Relaxed structures: P3221 SiO2(01-11) on I4/mmm Ca4P2O(001)

3 cells of SiO2(01-11) on 5 of Ca4P2O(001), with [1-101] along [2-10]; the film is strained by +3.6% and −3.0% in the plane and +0.4% along its normal. The learned potential PET-MAD placed the film on the substrate, for up to three pairs of terminations. DFT then relaxed up to 6 Å on each side of the interface, with the rest of the substrate held and the rest of the film rigid, and the same atoms of each slab alone.

The interface (60 Ca, 123 O, 30 P and 54 Si atoms), relaxed in r2SCAN+rVV10:
267
Lattice="4.4829 8.9659 0 -8.9659 4.4829 0 0 0 53.76" pbc="T T F"
Ca 0.003 0.005 6.501
Ca -4.48 4.488 6.501
Ca 0.002 4.488 6.501
Ca -4.48 8.971 6.501
Ca 0.003 8.971 6.501
P -2.247 2.239 6.95
P -6.73 6.722 6.95
P -2.247 6.722 6.95
P 2.236 6.722 6.95
P -2.247 11.205 6.95
Ca -0.003 2.241 9.014
Ca -6.727 4.482 9.011
O -4.484 4.481 8.97
Ca -2.244 4.482 9.011
O -0.001 4.481 8.97
Ca 2.239 4.482 9.011
Ca -4.486 6.724 9.014
Ca -0.003 6.724 9.014
O -4.484 8.964 8.97
Ca -2.244 8.965 9.011
O -0.001 8.964 8.97
Ca 2.239 8.965 9.011
O 4.482 8.964 8.97
Ca -4.486 11.207 9.014
Ca -0.003 11.207 9.014
P -2.241 2.241 11.071
P -6.724 6.724 11.071
P -2.241 6.724 11.071
P 2.241 6.724 11.071
P -2.241 11.207 11.071
Ca 0 0 11.63
Ca -4.483 4.483 11.63
Ca 0 4.483 11.63
Ca -4.483 8.966 11.63
Ca 0 8.966 11.63
Ca -2.241 2.241 13.934
Ca -6.724 6.724 13.934
Ca -2.241 6.724 13.934
Ca 2.241 6.724 13.934
Ca -2.241 11.207 13.934
P 0 0 14.493
P -4.483 4.483 14.493
P 0 4.483 14.493
P -4.483 8.966 14.493
P 0 8.966 14.493
Ca -4.483 2.241 16.534
O -2.241 2.241 16.534
Ca 0 2.241 16.534
Ca -6.724 4.483 16.534
Ca -2.241 4.483 16.534
Ca 2.241 4.483 16.534
O -6.724 6.724 16.534
Ca -4.483 6.724 16.534
O -2.241 6.724 16.534
Ca 0 6.724 16.534
O 2.241 6.724 16.534
Ca -2.242 8.966 16.534
Ca 2.241 8.966 16.534
Ca -4.483 11.207 16.534
O -2.241 11.207 16.534
P 0 0 18.575
P -4.483 4.483 18.575
P 0 4.483 18.575
P -4.483 8.966 18.575
P 0 8.966 18.575
Ca -2.241 2.241 19.134
Ca -6.724 6.724 19.134
Ca -2.241 6.724 19.134
Ca 2.241 6.724 19.134
Ca -2.241 11.207 19.134
Ca 0 0 21.438
Ca -4.483 4.483 21.438
Ca 0 4.483 21.438
Ca -4.483 8.966 21.438
Ca 0 8.966 21.438
P -2.241 2.241 21.997
P -6.724 6.724 21.997
P -2.241 6.724 21.997
P 2.241 6.724 21.997
P -2.241 11.207 21.997
O -8.953 4.481 23.783
Ca -6.696 8.987 23.844
O -4.424 8.957 23.78
Ca -6.734 4.534 23.931
O -0.036 4.498 23.94
O -0.028 9.009 23.86
Ca -0.052 11.174 23.932
Ca 0.055 2.231 23.977
Ca -2.254 4.503 24.019
Ca 0.011 6.779 23.958
Ca 2.27 8.911 23.982
Ca -4.507 6.746 24.086
Ca -4.525 11.195 24.094
O -4.483 4.409 24.186
Ca -2.269 8.955 24.4
P 2.159 6.69 25.767
P -6.726 6.805 25.772
P -2.292 6.55 26.247
Ca 0.129 4.577 26.409
P -2.774 11.137 26.43
P -1.664 2.222 26.479
Ca -4.587 4.537 26.95
Ca -8.235 4.756 26.971
Ca -5.635 9 27.11
Ca 1.245 8.756 27.337
O -0.543 9.479 28.144
O 1.363 4.8 28.215
O -6.315 4.894 28.242
Si -2.157 6.476 28.442
Si -0.943 2.069 28.588
Si -3.403 10.967 28.564
O 0.679 1.924 28.911
O -3.056 5.122 28.88
O -0.635 6.331 29.032
O -4.364 9.634 28.962
O -4.183 2.886 29.055
O -5.597 7.385 29.063
O 2.853 9.592 29.065
O -4.444 12.169 29.103
Si -6.661 6.098 29.205
O 1.843 7.287 29.173
Si 0.924 5.897 29.255
Si -0.648 10.503 29.318
O -2.908 7.569 29.413
O -1.521 3.167 29.625
O -2.176 10.997 29.625
Si -3.021 3.763 29.773
Si 3.102 8.14 29.762
Si -4.346 8.195 29.765
O 1.196 5.357 30.737
O -6.44 5.629 30.731
O -0.084 9.883 30.706
O -4.61 8.333 31.346
O -3.294 3.898 31.35
O 2.987 8.233 31.368
Si 1.123 5.245 32.322
Si -6.372 5.314 32.297
Si -0.317 9.728 32.277
O -0.779 1.525 32.431
O -2.293 6.024 32.458
O -3.792 10.521 32.462
O -7.219 3.97 32.603
O -1.26 8.447 32.593
O 0.188 3.971 32.652
Si -3.324 4.793 32.696
Si 2.73 9.21 32.656
Si -4.775 9.251 32.679
O -4.859 5.282 32.871
O 1.185 9.642 32.874
O -6.327 9.68 32.879
O -1.131 10.964 32.921
O -7.131 6.519 33.036
O 0.354 6.505 32.957
Si 0.294 2.467 33.193
Si -1.183 6.953 33.183
Si -2.66 11.434 33.178
O -2.868 3.956 34.011
O -4.363 8.439 34.011
O 3.109 8.439 34.011
O -0.006 2.417 34.761
O -1.501 6.9 34.761
O -2.995 11.383 34.761
Si -3.091 3.852 35.609
Si -4.586 8.334 35.609
Si 2.886 8.334 35.609
O -6.583 4.656 35.804
O 0.889 4.656 35.804
O -0.606 9.139 35.804
O -4.043 2.586 35.939
O -5.537 7.069 35.939
O 1.935 7.069 35.939
Si -0.083 3.378 36.053
Si -1.578 7.862 36.053
Si -3.072 12.344 36.053
O -3.916 5.118 36.163
O -5.41 9.601 36.163
O 2.062 9.601 36.163
O -1.63 3.808 36.306
O -3.124 8.291 36.306
O -4.619 12.774 36.306
Si -5.434 5.563 36.496
Si 2.037 5.563 36.496
Si 0.543 10.046 36.496
O 0.439 2.568 37.346
O -1.055 7.051 37.346
O -2.549 11.534 37.346
O -5.665 5.512 38.095
O 1.807 5.512 38.095
O 0.312 9.995 38.095
Si 0.216 2.463 38.943
Si -1.278 6.946 38.943
Si -2.772 11.429 38.943
O -3.275 3.268 39.138
O -4.769 7.751 39.138
O 2.702 7.751 39.138
O -0.735 1.198 39.273
O -2.229 5.681 39.273
O -3.724 10.164 39.273
Si -5.741 6.473 39.387
Si 1.73 6.473 39.387
Si 0.236 10.956 39.387
O -0.608 3.73 39.497
O -2.102 8.213 39.497
O -3.597 12.696 39.497
O -7.288 6.903 39.64
O 0.183 6.903 39.64
O -1.311 11.386 39.64
Si -2.126 4.175 39.83
Si -3.621 8.658 39.83
Si 3.851 8.658 39.83
O -5.219 5.663 40.68
O 2.253 5.663 40.68
O 0.758 10.146 40.68
O -2.357 4.124 41.429
O -3.851 8.607 41.429
O 3.62 8.607 41.429
O -0.014 1.921 42.348
Si -5.469 5.546 42.269
Si 2.003 5.546 42.269
O -1.508 6.404 42.348
Si 0.509 10.029 42.269
O -3.002 10.887 42.348
O -6.39 4.268 42.565
O 1.081 4.268 42.565
O -0.413 8.751 42.565
Si -0.932 0.636 42.686
Si -2.426 5.119 42.686
Si -3.921 9.602 42.686
O -6.296 6.799 42.841
O 1.175 6.798 42.841
O -0.319 11.281 42.841
O -4.003 5.499 43.048
O -5.497 9.982 43.048
O 1.974 9.982 43.048
Si 1.131 2.765 43.141
Si -0.363 7.248 43.141
Si -1.857 11.731 43.141
O -1.814 4.367 43.966
O -3.308 8.85 43.966
O 4.163 8.85 43.966
O 0.791 2.652 44.694
O -0.704 7.135 44.694
O -2.198 11.618 44.694
Si -2.033 4.106 45.54
O -5.792 4.921 45.531
O 1.68 4.921 45.531
Si -3.527 8.589 45.54
Si 3.944 8.589 45.54
O 0.186 9.404 45.531
O -3.051 2.818 45.61
O -4.545 7.301 45.61
O 2.926 7.301 45.61
Si -4.499 5.746 45.718
Si -5.993 10.229 45.718
Si 1.478 10.229 45.718
Si -6.567 3.49 46.122
Si 0.904 3.49 46.122
O -3.052 5.255 46.117
Si -0.59 7.973 46.122
O -4.546 9.738 46.117
O 2.926 9.738 46.117
O -0.678 3.976 46.337
O -2.172 8.459 46.337
O -3.667 12.942 46.337
O -7.278 7.335 47.265
O 0.194 7.335 47.265
O -1.3 11.818 47.265

The strained slab of P3221 SiO2(01-11) alone (108 O and 54 Si atoms), relaxed in r2SCAN+rVV10:
162
Lattice="4.4829 8.9659 0 -8.9659 4.4829 0 0 0 33.6" pbc="T T F"
O 0.34 5.128 7.383
O -2.103 10.704 7.386
O -6.696 4.895 7.487
O -4.583 12.223 8.129
O -4.261 3.021 8.235
O -5.645 7.381 8.242
O 1.684 7.419 8.273
Si -3.445 11.099 8.297
O -4.403 9.795 8.437
Si -6.565 6.016 8.515
Si 0.737 6.066 8.51
O -2.933 5.309 8.64
Si -1.092 11.102 8.621
O -1.536 0.792 8.664
Si 2.988 8.131 8.82
Si -4.616 8.316 9.02
O -1.589 3.237 9.147
Si -3.116 3.769 9.063
O -3.059 7.8 9.147
O 0.891 2.108 9.156
Si -0.658 1.964 9.282
Si -2.178 6.518 9.338
O -0.632 6.736 9.325
O -2.41 11.562 9.534
O -0.422 9.927 9.568
O 1.498 5.41 9.851
O -5.869 5.493 9.947
O 3.032 8.032 10.484
O -3.59 3.777 10.621
O -5.06 8.395 10.575
Si -0.41 9.739 11.166
O -0.789 1.539 11.269
O -2.345 6.053 11.313
Si 1.164 5.275 11.39
Si -6.276 5.343 11.464
O -1.31 8.45 11.602
Si 2.691 9.095 11.631
O -3.892 10.576 11.572
O 0.147 4.003 11.659
O 1.153 9.605 11.658
O -7.199 4.061 11.819
Si -3.449 4.809 11.823
Si -4.921 9.353 11.84
O 0.303 6.493 12.012
O -7.152 6.575 12.017
O -1.157 10.933 11.965
Si 0.298 2.511 12.216
Si -1.189 6.987 12.217
Si -2.682 11.46 12.201
O 2.533 5.301 12.259
O -4.86 5.401 12.29
O -2.864 3.974 13.052
O -4.358 8.457 13.052
O 3.113 8.457 13.052
O -0.002 2.435 13.801
O -1.496 6.918 13.801
O -2.991 11.401 13.801
Si -3.087 3.87 14.649
Si -4.581 8.352 14.649
Si 2.89 8.352 14.649
O -6.578 4.674 14.844
O 0.893 4.674 14.844
O -0.601 9.157 14.844
O -4.038 2.604 14.979
O -5.532 7.087 14.979
O 1.939 7.087 14.979
Si -0.079 3.397 15.093
Si -1.573 7.88 15.093
Si -3.067 12.363 15.093
O -3.911 5.136 15.203
O -5.405 9.619 15.203
O 2.066 9.619 15.203
O -1.625 3.826 15.346
O -3.12 8.309 15.346
O -4.614 12.792 15.346
Si -5.43 5.581 15.536
Si 2.042 5.581 15.536
Si 0.547 10.064 15.536
O 0.444 2.586 16.386
O -1.05 7.069 16.386
O -2.545 11.552 16.386
O -5.66 5.53 17.135
O 1.811 5.53 17.135
O 0.317 10.013 17.135
Si 0.221 2.482 17.984
Si -1.273 6.965 17.984
Si -2.768 11.447 17.984
O -3.271 3.286 18.178
O -4.765 7.769 18.178
O 2.706 7.769 18.178
O -0.731 1.216 18.313
O -2.225 5.699 18.313
O -3.719 10.182 18.313
Si -5.737 6.492 18.427
Si 1.734 6.492 18.427
Si 0.24 10.975 18.427
O -0.604 3.748 18.537
O -2.098 8.231 18.537
O -3.592 12.714 18.537
O -7.284 6.921 18.68
O 0.188 6.921 18.68
O -1.306 11.404 18.68
Si -2.122 4.193 18.87
Si -3.616 8.676 18.87
Si 3.855 8.676 18.87
O -5.214 5.681 19.72
O 2.257 5.681 19.72
O 0.763 10.164 19.72
O -2.353 4.142 20.469
O -3.847 8.625 20.469
O 3.625 8.625 20.469
Si -5.464 5.564 21.309
Si 2.007 5.564 21.309
Si 0.513 10.047 21.309
O -0.009 1.939 21.388
O -1.504 6.422 21.388
O -2.998 10.905 21.388
O -6.386 4.286 21.606
O 1.086 4.286 21.606
O -0.409 8.769 21.606
Si -0.928 0.654 21.726
Si -2.422 5.137 21.726
Si -3.916 9.62 21.726
O -6.292 6.817 21.881
O 1.18 6.817 21.881
O -0.315 11.3 21.881
O -3.999 5.518 22.088
O -5.493 10 22.088
O 1.979 10 22.088
Si 1.136 2.783 22.181
Si -0.359 7.266 22.181
Si -1.853 11.749 22.181
O -1.81 4.385 23.006
O -3.304 8.868 23.006
O 4.168 8.868 23.006
O 0.795 2.67 23.734
O -0.699 7.153 23.734
O -2.193 11.636 23.734
Si -2.029 4.125 24.581
O -5.787 4.939 24.571
O 1.685 4.939 24.571
Si -3.523 8.607 24.581
Si 3.949 8.607 24.581
O 0.19 9.422 24.571
O -3.047 2.836 24.651
O -4.541 7.319 24.651
O 2.93 7.319 24.651
Si -4.495 5.764 24.758
Si -5.989 10.247 24.758
Si 1.482 10.247 24.758
O -1.553 0.791 25.158
Si -6.563 3.508 25.162
Si 0.909 3.508 25.162
O -3.047 5.274 25.158
Si -0.585 7.991 25.162
O -4.542 9.757 25.158
O -0.674 3.995 25.378
O -2.168 8.477 25.378
O -3.662 12.96 25.378
O -7.273 7.353 26.305
O 0.198 7.353 26.305
O -1.296 11.836 26.305
